Relaxed point defects in Sb2TeSe2 (R-3m)

Each is one defect in a periodic cell, named by the atoms that it adds and removes. Nearby atoms may have rearranged, and its site needn't be the most stable one. Unless it was free, the lattice is the bulk crystal's, which may come from another functional.

One Se vacancy (Sb20Se19Te10, charge +2), loosely relaxed in r2SCAN+rVV10:
49
Lattice="10.2914 -3.565 0 -4.1166 2.3767 -9.8613 0 14.2602 0" pbc="T T T"
Te 0.007 2.37 -9.789
Te 4.129 2.375 -9.789
Te 2.058 13.066 -9.826
Sb -2.068 8.334 -7.862
Sb 2.091 1.171 -7.796
Sb 6.155 1.22 -7.798
Sb -0.016 4.707 -7.76
Sb 4.108 4.7 -7.77
Sb -0.013 11.878 -7.817
Sb 4.099 11.88 -7.845
Sb 6.104 8.295 -7.705
Sb 2.012 8.38 -7.699
Sb -1.968 15.46 -7.701
Se 4.134 -0.025 -6.288
Se 2.061 3.569 -6.277
Se 6.154 3.568 -6.319
Se -0.014 7.182 -6.301
Se 4.065 7.176 -6.252
Se -2.097 10.707 -6.317
Se 2.003 10.735 -6.281
Se 6.164 10.659 -6.327
Se -0.027 14.249 -6.26
Se -2.04 3.541 -6.244
Se 0.011 9.449 -3.657
Se 2.032 5.877 -3.617
Se 6.179 5.985 -3.599
Se 8.264 9.504 -3.575
Se 2.08 12.992 -3.579
Se 0.093 2.274 -3.526
Se 4.198 2.421 -3.544
Se 8.213 2.409 -3.535
Se 4.079 9.53 -3.536
Sb -0.021 11.812 -2.174
Sb 2.142 1.182 -2.071
Sb 4.093 4.824 -2.113
Sb 8.243 4.807 -2.144
Sb 2.032 8.265 -2.106
Sb 8.399 -2.46 -2.03
Sb 6.183 1.372 -1.986
Sb 0.018 4.764 -2.012
Sb 6.193 8.33 -2.042
Sb 4.02 11.801 -2.03
Te 6.18 3.552 -0.087
Te 2.08 10.709 -0.135
Te -0.024 14.255 -0.122
Te 2.075 3.55 -0.026
Te -0.006 7.14 -0.05
Te 4.112 7.136 -0.023
Te 8.24 7.128 -0.047

One Te vacancy (Sb20Se20Te9, charge +2), relaxed in r2SCAN+rVV10:
49
Lattice="10.2914 -3.565 0 -4.1166 2.3767 -9.8613 0 14.2602 0" pbc="T T T"
Te -0.014 2.394 -9.832
Te 0.002 9.493 -9.836
Te 4.171 9.531 -9.832
Te -2.068 13.111 -9.829
Sb -0.109 11.915 -8.002
Sb 1.917 1.275 -7.927
Sb 4.072 4.69 -7.86
Sb -2.008 8.249 -7.88
Sb 6.182 8.224 -7.8
Sb 2.23 8.384 -7.834
Sb -0.043 4.827 -7.743
Sb -2.227 15.569 -7.701
Sb 4.26 11.911 -7.634
Sb 6.117 1.047 -7.512
Se 1.998 3.618 -6.353
Se -2.063 10.643 -6.391
Se 2.293 10.762 -6.369
Se -0.281 14.465 -6.409
Se 6.079 3.341 -6.313
Se 4.143 7.076 -6.323
Se 0.021 7.177 -6.341
Se 6.172 10.683 -6.196
Se 4.138 -0.033 -6.097
Se -2.067 3.656 -6.131
Se 2.037 13.096 -3.765
Se 0.004 2.381 -3.669
Se 8.24 9.405 -3.736
Se 0.095 9.722 -3.552
Se 6.455 -1.399 -3.457
Se 3.88 2.301 -3.497
Se 8.237 2.425 -3.475
Se 6.153 5.888 -3.526
Se 2.029 5.993 -3.543
Se 4.175 9.446 -3.511
Sb 0.056 12.016 -2.352
Sb 8.402 -2.506 -2.169
Sb 1.914 1.153 -2.227
Sb -0.01 4.843 -2.067
Sb 6.217 8.235 -2.124
Sb 3.943 4.678 -2.032
Sb 8.183 4.818 -1.984
Sb 2.103 8.373 -2.005
Sb 6.283 1.152 -1.864
Sb 4.259 11.79 -1.939
Te 8.243 -0.043 -0.036
Te 2.001 3.533 -0.034
Te 6.169 3.573 -0.032
Te -0.001 7.128 -0.002
Te 6.188 10.67 -0.032

One Te vacancy (Sb20Se20Te9, charge -2), relaxed in r2SCAN+rVV10:
49
Lattice="10.2914 -3.565 0 -4.1166 2.3767 -9.8613 0 14.2602 0" pbc="T T T"
Te -0.054 2.363 -9.802
Te -2.087 5.905 -9.82
Te 2.069 5.926 -9.822
Sb 1.946 1.198 -7.863
Sb 0.111 4.845 -7.876
Sb 2.122 8.365 -7.894
Sb -0.106 12.04 -7.931
Sb 6.223 0.545 -7.821
Sb 4.214 4.636 -7.761
Sb -2.108 8.198 -7.77
Sb 6.182 8.269 -7.8
Sb -2.429 15.734 -7.778
Sb 4.109 11.872 -7.563
Se -2.089 10.774 -6.357
Se 0.006 14.263 -6.398
Se 2.074 3.555 -6.323
Se 6.198 3.651 -6.278
Se 0.002 7.118 -6.331
Se 4.112 7.14 -6.348
Se 2.071 10.712 -6.333
Se 4.138 -0.063 -6.195
Se -2.114 3.559 -6.158
Se 6.103 10.747 -6.182
Se 0.071 2.318 -3.685
Se 8.286 9.505 -3.706
Se 2.032 13.125 -3.667
Se -0.021 9.411 -3.589
Se 6.175 -1.202 -3.47
Se 8.262 2.293 -3.506
Se 4.106 2.353 -3.526
Se 2.063 5.921 -3.519
Se 6.177 5.939 -3.541
Se 4.104 9.513 -3.542
Sb 2.061 1.186 -2.303
Sb 8.589 -2.656 -2.096
Sb -0.012 4.794 -2.056
Sb 8.283 4.861 -2.101
Sb 1.962 8.424 -2.107
Sb 4.053 4.713 -1.976
Sb 6.061 8.213 -1.987
Sb 4.228 11.871 -2.001
Sb -0.052 12.537 -2.034
Sb 6.275 1.022 -1.934
Te 6.227 10.697 -0.065
Te 8.316 -0.079 -0.005
Te 0 7.127 -0.001
Te 4.106 7.139 -0.039
Te 8.265 7.156 -0.046
Te 1.975 10.769 -0.005

One Sb vacancy (Sb19Se20Te10, charge -3), relaxed in r2SCAN+rVV10:
49
Lattice="10.2914 -3.565 0 -4.1166 2.3767 -9.8613 0 14.2602 0" pbc="T T T"
Te 0.073 2.351 -9.841
Sb 3.992 4.711 -7.766
Sb -2.127 8.31 -7.838
Sb 6.155 8.31 -7.842
Sb 2.015 8.351 -7.83
Sb 4.152 11.972 -7.767
Sb -1.948 15.371 -7.785
Sb 6.135 1.097 -7.724
Sb 0.058 4.704 -7.745
Sb 0 12 -7.745
Se 4.074 7.154 -6.356
Se 4.18 -0.035 -6.35
Se -2.019 3.555 -6.269
Se 6.116 3.551 -6.304
Se 2.021 3.682 -6.32
Se -0.046 7.193 -6.331
Se -2.131 10.689 -6.333
Se 6.175 10.66 -6.342
Se 2.046 10.758 -6.294
Se -0.04 14.23 -6.344
Se 6.226 -1.212 -3.597
Se 4.137 2.324 -3.551
Se 8.216 2.333 -3.565
Se 6.178 5.907 -3.579
Se 2.108 6.002 -3.567
Se -0.006 9.506 -3.596
Se 8.259 9.495 -3.559
Se 4.168 9.556 -3.554
Se 2.103 13.067 -3.574
Se 0.003 2.351 -3.533
Sb 8.306 -2.363 -2.072
Sb 6.212 1.18 -2.081
Sb 4.094 4.803 -2.073
Sb 8.158 4.784 -2.126
Sb 2.011 8.261 -2.075
Sb 0.008 11.894 -2.078
Sb 4.156 11.887 -2.102
Sb 6.181 8.468 -1.954
Sb 2.205 1.138 -1.942
Sb -0.072 4.65 -1.947
Te -0.018 7.13 -0.052
Te 8.199 -0.037 -0.024
Te 2.057 3.567 -0.046
Te 6.167 3.576 -0.019
Te 4.095 7.134 -0.03
Te 8.228 7.126 -0.045
Te 2.066 10.708 -0.006
Te 6.184 10.743 -0.014
Te 0.02 14.252 -0.018

One interstitial Se atom (Sb20Se21Te10, charge -2), loosely relaxed in r2SCAN+rVV10:
51
Lattice="10.2914 -3.565 0 -4.1166 2.3767 -9.8613 0 14.2602 0" pbc="T T T"
Te 4.078 2.456 -9.848
Te -0.122 9.515 -9.85
Se 6.075 7.136 -8.039
Sb 2.087 1.294 -7.935
Sb 6.109 1.257 -7.882
Sb -0.077 4.796 -7.94
Sb 1.841 8.338 -7.875
Sb 4.138 11.835 -7.922
Sb -2.062 15.406 -7.939
Sb 0.054 11.935 -7.794
Sb 4.084 5.12 -7.617
Sb -2.279 8.716 -7.584
Se -2.072 3.581 -6.459
Se 4.078 0.016 -6.432
Se 1.949 3.587 -6.401
Se -0.131 7.16 -6.395
Se 2.068 10.767 -6.363
Se 6.164 10.956 -6.367
Se -0.034 14.267 -6.365
Se 6.031 3.696 -6.265
Se 3.451 7.185 -5.933
Se -1.584 10.648 -5.866
Sb 6.082 8.166 -5.652
Se 0.003 2.005 -3.874
Se 8.201 2.305 -3.814
Se 1.92 5.593 -3.794
Se 5.996 6.018 -3.652
Se 6.214 -1.12 -3.583
Se 4.107 2.376 -3.625
Se 0.166 9.424 -3.616
Se 4.191 9.667 -3.553
Se 2.056 13.019 -3.588
Se 8.161 9.517 -3.452
Sb -0.083 4.484 -2.43
Sb 2.018 1.161 -2.173
Sb 6.17 1.187 -2.158
Sb 8.323 4.62 -2.234
Sb 2.099 8.221 -2.231
Sb 8.185 -2.318 -2.1
Sb 4.009 4.736 -2.115
Sb 0.02 11.856 -2.023
Sb 4.017 11.854 -2.012
Sb 6.204 8.277 -1.841
Te 0.017 6.803 -0.706
Te 0.002 0.008 -0.065
Te 4.1 0.057 -0.083
Te 1.959 3.583 -0.133
Te 6.158 3.643 -0.112
Te 8.262 7.021 -0.065
Te 2.007 10.593 -0.143
Te 6.154 10.724 -0.033

One interstitial Te atom (Sb20Se20Te11, charge -2), relaxed in r2SCAN+rVV10:
51
Lattice="10.2914 -3.565 0 -4.1166 2.3767 -9.8613 0 14.2602 0" pbc="T T T"
Te 4.07 2.468 -9.733
Te 5.483 7.584 -8.192
Sb -0.048 4.762 -7.975
Sb 6.139 1.211 -7.881
Sb 2.027 1.291 -7.916
Sb 4.129 11.947 -7.877
Sb -2.091 15.385 -7.874
Sb -1.981 8.387 -7.781
Sb -0.002 11.838 -7.845
Sb 2.376 8.209 -7.684
Sb 4.129 4.904 -7.531
Se 4.082 0.017 -6.413
Se -2.052 3.531 -6.449
Se -0.062 7.197 -6.404
Se 2.088 10.787 -6.385
Se -0.125 14.17 -6.401
Se 1.96 3.505 -6.338
Se 6.169 3.599 -6.302
Se 6.144 11.087 -6.244
Se -1.72 10.625 -6.132
Sb 5.998 8.265 -5.576
Se 3.448 6.986 -5.545
Se 0.002 2.001 -3.921
Se 8.214 2.303 -3.769
Se 4.027 9.807 -3.688
Se 2.131 13.139 -3.687
Se 6.218 -1.072 -3.573
Se 4.179 2.354 -3.636
Se 1.86 5.529 -3.621
Se 6.101 5.877 -3.647
Se 0.069 9.435 -3.597
Se 8.166 9.621 -3.516
Sb -0.19 4.477 -2.36
Sb 2.015 1.156 -2.306
Sb 8.286 4.661 -2.254
Sb 8.246 -2.306 -2.099
Sb 6.154 1.189 -2.084
Sb 4.081 4.703 -2.05
Sb 2.034 8.221 -2.115
Sb 0.005 11.859 -2.071
Sb 4.044 11.908 -2.129
Sb 6.146 8.428 -2.008
Te 0.032 6.749 -0.573
Te 8.132 7.243 -0.343
Te 1.982 10.588 -0.171
Te 0.03 0.021 -0.111
Te 4.081 0.053 -0.062
Te 6.151 10.754 -0.098
Te 2.006 3.587 -0.022
Te 6.204 3.627 -0.03
Te 4.119 7.106 -0.048

One interstitial Sb atom (Sb21Se20Te10, charge +5), loosely relaxed in r2SCAN+rVV10:
51
Lattice="10.2914 -3.565 0 -4.1166 2.3767 -9.8613 0 14.2602 0" pbc="T T T"
Te 4.158 9.488 -9.86
Te 4.132 2.474 -9.789
Te -0.02 9.388 -9.848
Te 2.06 13.047 -9.767
Sb 6.137 8.053 -8.119
Sb -1.962 1.491 -7.972
Sb 2.16 1.306 -7.915
Sb 0.086 4.785 -7.888
Sb -2.059 8.073 -7.89
Sb 3.975 11.981 -7.873
Sb 6.162 1.201 -7.843
Sb 2.094 8.281 -7.765
Sb 0.003 11.616 -7.832
Sb 4.115 4.757 -7.632
Se 4.005 0.09 -6.369
Se -1.924 3.699 -6.396
Se -2.015 10.384 -6.43
Se 6.144 3.508 -6.291
Se 2.074 3.559 -6.293
Se 0.057 7.068 -6.34
Se 4.19 7.148 -6.3
Se 2.044 10.666 -6.314
Se -0.379 14.243 -6.261
Sb 7.51 9.654 -5.736
Se 6.031 11.838 -5.734
Se 4.185 2.352 -3.658
Se 2.078 5.863 -3.659
Se 2.172 12.918 -3.658
Se 6.249 -1.156 -3.638
Se -0.016 2.354 -3.579
Se 8.273 2.456 -3.641
Se 6.189 5.956 -3.57
Se 4.161 9.411 -3.581
Se 0.093 9.478 -3.578
Se 8.192 9.525 -3.294
Sb 0.099 4.712 -2.267
Sb 2.09 1.106 -2.166
Sb 6.253 1.404 -2.214
Sb 4.101 11.824 -2.189
Sb 4.128 4.687 -2.128
Sb 8.25 4.81 -2.123
Sb 2.07 8.275 -2.09
Sb 6.046 8.214 -1.984
Sb 0.2 11.715 -1.984
Sb 8.33 -2.239 -1.827
Te 4.121 -0.014 -0.051
Te 2.067 3.443 -0.116
Te 6.233 3.562 -0.135
Te 2.142 10.662 -0.094
Te -0.015 14.261 -0.093
Te 0.001 7.001 -0.022

One interstitial Sb atom (Sb21Se20Te10, charge +3), relaxed in r2SCAN+rVV10:
51
Lattice="10.2914 -3.565 0 -4.1166 2.3767 -9.8613 0 14.2602 0" pbc="T T T"
Te -4.103 16.604 -9.855
Te -0.088 9.492 -9.762
Te 2.075 13.182 -9.744
Sb 6.264 8.228 -8.266
Sb 1.951 8.343 -7.858
Sb -1.982 15.511 -7.885
Sb 4.05 4.64 -7.827
Sb -0.043 4.791 -7.79
Sb -2.143 8.139 -7.782
Sb 4.091 11.905 -7.796
Sb 6.124 1.125 -7.75
Sb 0.104 11.962 -7.736
Sb 2.053 1.257 -7.608
Se 4.195 7.063 -6.468
Se 6.235 10.682 -6.491
Se -2.086 10.611 -6.441
Se 6.098 3.511 -6.289
Se -2.057 3.575 -6.303
Se -0.072 7.161 -6.289
Se 2.02 10.733 -6.28
Se 4.084 0.015 -6.221
Se 2.026 3.635 -6.2
Se 0.008 14.315 -6.23
Sb 6.186 8.306 -4.935
Se 0.036 2.306 -3.665
Se 6.252 -1.138 -3.576
Se 4.117 2.365 -3.562
Se 8.267 2.358 -3.645
Se 2.055 5.887 -3.633
Se 0.044 9.465 -3.586
Se 2.13 13.038 -3.577
Se 6.12 5.943 -3.375
Se 4.153 9.589 -3.418
Se 8.154 9.572 -3.396
Sb 0.004 4.685 -2.254
Sb 2.101 1.149 -2.077
Sb 6.225 1.25 -2.115
Sb 8.262 4.729 -2.069
Sb 1.957 8.244 -2.125
Sb 4.198 12.061 -2.088
Sb 8.301 -2.256 -2.039
Sb 4.039 4.693 -1.982
Sb 0.098 11.857 -2.006
Sb 6.079 8.421 -1.603
Te -0.011 7.02 -0.12
Te 2.15 10.711 -0.102
Te 8.233 -0.001 -0.002
Te 4.173 0.067 -0.006
Te 2.008 3.495 0.001
Te 6.164 3.595 -0.011
Te 8.231 7.129 -0.004

Se in place of one Sb atom (Sb19Se21Te10, charge +1), loosely relaxed in r2SCAN+rVV10:
50
Lattice="10.2914 -3.565 0 -4.1166 2.3767 -9.8613 0 14.2602 0" pbc="T T T"
Te 2.06 5.957 -9.859
Te 0.071 2.341 -9.756
Te 2.054 13.058 -9.834
Te 4.054 2.33 -9.737
Se 2.042 1.038 -8.166
Sb 6.119 1.169 -7.793
Sb -2.047 8.279 -7.774
Sb 2.046 8.288 -7.761
Sb 6.148 8.339 -7.788
Sb 4.126 11.889 -7.758
Sb -2.017 15.462 -7.773
Sb 0.065 4.695 -7.714
Sb 4.041 4.703 -7.7
Sb -0.015 11.874 -7.745
Se 3.998 0.07 -6.421
Se 0.113 14.292 -6.406
Se -2.008 3.519 -6.274
Se 2.05 3.547 -6.3
Se 6.156 3.583 -6.282
Se -0.035 7.203 -6.261
Se 4.035 7.178 -6.266
Se -2.096 10.735 -6.29
Se 2.034 10.744 -6.286
Se 6.138 10.688 -6.28
Se 6.179 -1.177 -3.628
Se 0.102 2.268 -3.586
Se 4.181 2.377 -3.586
Se 8.272 2.373 -3.572
Se 6.145 6.061 -3.561
Se 4.097 9.543 -3.58
Se 8.269 9.548 -3.609
Se 2.109 13.061 -3.588
Se 1.989 5.851 -3.527
Se 0 9.528 -3.527
Sb 6.196 1.238 -2.166
Sb 6.143 8.324 -2.156
Sb 8.28 -2.413 -2.139
Sb 2.076 1.179 -2.115
Sb 0.027 4.773 -2.06
Sb 4.125 11.907 -2.148
Sb 4.099 4.778 -1.976
Sb 8.269 4.788 -1.992
Sb 2.032 8.355 -1.977
Sb 0.013 11.869 -2.024
Te 10.264 3.558 -0.055
Te 0.021 0.009 -0.005
Te 2.073 3.554 -0.004
Te 4.115 7.159 -0.04
Te 8.213 7.163 -0.025
Te 2.046 10.698 -0.028

Sb in place of one Se atom (Sb21Se19Te10, charge -1), relaxed in r2SCAN+rVV10:
50
Lattice="10.2914 -3.565 0 -4.1166 2.3767 -9.8613 0 14.2602 0" pbc="T T T"
Te 6.186 -1.197 -9.806
Te 2.055 5.939 -9.835
Te 6.181 5.941 -9.832
Te 0.013 9.507 -9.839
Te 4.125 9.494 -9.82
Te -2.058 13.06 -9.779
Te 2.077 13.081 -9.839
Sb -2.101 15.486 -7.865
Sb 2.002 1.189 -7.772
Sb 6.13 1.201 -7.841
Sb -0.006 4.712 -7.832
Sb 4.118 4.734 -7.839
Sb 2.089 8.223 -7.81
Sb 6.224 8.334 -7.757
Sb 0.044 11.909 -7.796
Sb 4.071 11.879 -7.778
Sb -2.042 8.309 -7.732
Se 4.072 0.057 -6.288
Se -2.077 3.6 -6.311
Se 2.021 3.57 -6.31
Se 6.15 3.575 -6.295
Se -0.03 7.107 -6.289
Se 4.103 7.082 -6.313
Se -2.059 10.687 -6.268
Se 2.07 10.709 -6.304
Se 0.016 14.269 -6.294
Se 6.164 10.757 -6.216
Sb 6.192 -1.252 -4.02
Se 0.047 2.383 -3.57
Se 4.085 2.38 -3.576
Se 8.247 2.375 -3.559
Se 8.291 9.444 -3.571
Se 2.069 13.04 -3.567
Se 6.201 5.94 -3.508
Se 2.096 5.976 -3.506
Se 0.023 9.505 -3.508
Se 4.143 9.454 -3.549
Sb 8.223 -2.368 -2.255
Sb 6.17 1.147 -2.244
Sb 4.147 11.887 -2.207
Sb 2.046 1.195 -2.026
Sb -0.024 4.771 -2.007
Sb 4.124 4.78 -2.037
Sb 8.237 4.758 -1.999
Sb 2.086 8.331 -2.002
Sb 6.197 8.324 -1.991
Sb 0.035 11.877 -2.024
Te 4.12 -0.007 -0.007
Te 8.213 -0.013 -0.035
Te 2.057 3.571 0

Te in place of one Sb atom (Sb37Se38Te20, charge +1), relaxed in r2SCAN+rVV10:
95
Lattice="-4.1166 9.5068 -9.8613 -14.4079 3.565 0 -4.1166 11.8835 9.8613" pbc="T T T"
Sb -6.187 8.312 -7.807
Sb -16.479 11.864 -7.803
Sb -12.362 11.867 -7.823
Sb -8.247 11.872 -7.81
Se -4.125 7.125 -6.329
Se -14.418 10.688 -6.336
Se -10.295 10.678 -6.336
Se -6.179 10.678 -6.326
Se -16.473 14.244 -6.333
Se -12.356 14.242 -6.317
Se -8.236 14.238 -6.321
Se -10.289 5.948 -3.508
Se -6.174 5.952 -3.525
Se -16.462 9.52 -3.528
Se -12.346 9.508 -3.498
Se -8.223 9.505 -3.524
Se -4.111 9.51 -3.533
Se -14.403 13.057 -3.523
Se -10.249 13.05 -3.514
Se -6.161 13.062 -3.53
Se -16.465 16.634 -3.528
Se -12.338 16.637 -3.536
Se -8.236 16.634 -3.512
Sb -4.109 4.723 -2.095
Sb -6.174 8.322 -2.053
Sb -16.453 11.892 -2.055
Sb -8.241 11.903 -2.085
Sb -14.344 15.482 -2.097
Sb -8.237 4.757 -2.015
Sb -14.396 8.33 -2.022
Sb -10.288 8.319 -2.012
Sb -12.351 11.87 -1.999
Sb -18.511 15.46 -2.05
Sb -10.25 15.47 -2.012
Sb -6.151 15.463 -2.024
Sb -16.459 19.023 -2.026
Sb -8.21 19.025 -2.031
Sb -12.333 19.056 -2.02
Te -10.293 3.561 0.009
Te -6.17 3.566 0.01
Te -2.061 3.566 0.008
Te -12.351 7.126 0.007
Te -8.236 7.13 0.015
Te -4.112 7.112 0.029
Te -14.406 10.693 -0.002
Te -10.294 10.695 0.013
Te -6.186 10.7 0.032
Te -16.452 14.263 0.03
Te -12.358 14.259 0.005
Te -8.232 14.253 0.008
Te -18.524 17.83 0.001
Te -14.414 17.815 -0.013
Te -10.295 17.822 0
Te -20.586 21.385 -0.003
Te -16.467 21.389 -0.007
Te -12.353 21.39 0.001
Te -4.116 9.488 1.865
Sb -14.431 5.924 2.043
Sb -10.313 5.922 2.048
Sb -12.364 9.5 2.043
Sb -10.304 13.062 2.045
Sb -12.359 16.626 2.049
Sb -8.251 16.627 2.04
Sb -18.546 20.181 2.05
Sb -14.41 20.192 2.035
Sb -6.211 5.918 2.062
Sb -16.473 9.471 2.066
Sb -8.261 9.481 2.07
Sb -14.398 13.066 2.056
Sb -6.185 13.064 2.064
Sb -16.478 16.642 2.056
Se -14.412 8.3 3.542
Se -10.304 8.304 3.542
Se -6.165 8.32 3.503
Se -16.494 11.886 3.497
Se -12.354 11.87 3.542
Se -8.243 11.892 3.537
Se -18.528 15.423 3.502
Se -14.413 15.445 3.535
Se -10.303 15.454 3.53
Se -6.177 15.454 3.536
Se -16.482 19.018 3.532
Se -12.357 19.011 3.53
Se -14.423 10.705 6.334
Se -6.179 10.721 6.348
Se -16.469 14.263 6.339
Se -12.354 14.265 6.35
Se -8.23 14.312 6.334
Se -18.518 17.814 6.342
Se -10.289 10.723 6.357
Sb -14.406 13.08 7.82
Sb -10.309 13.08 7.849
Sb -6.136 13.08 7.837
Sb -16.455 16.644 7.826
Te -4.118 11.881 9.859
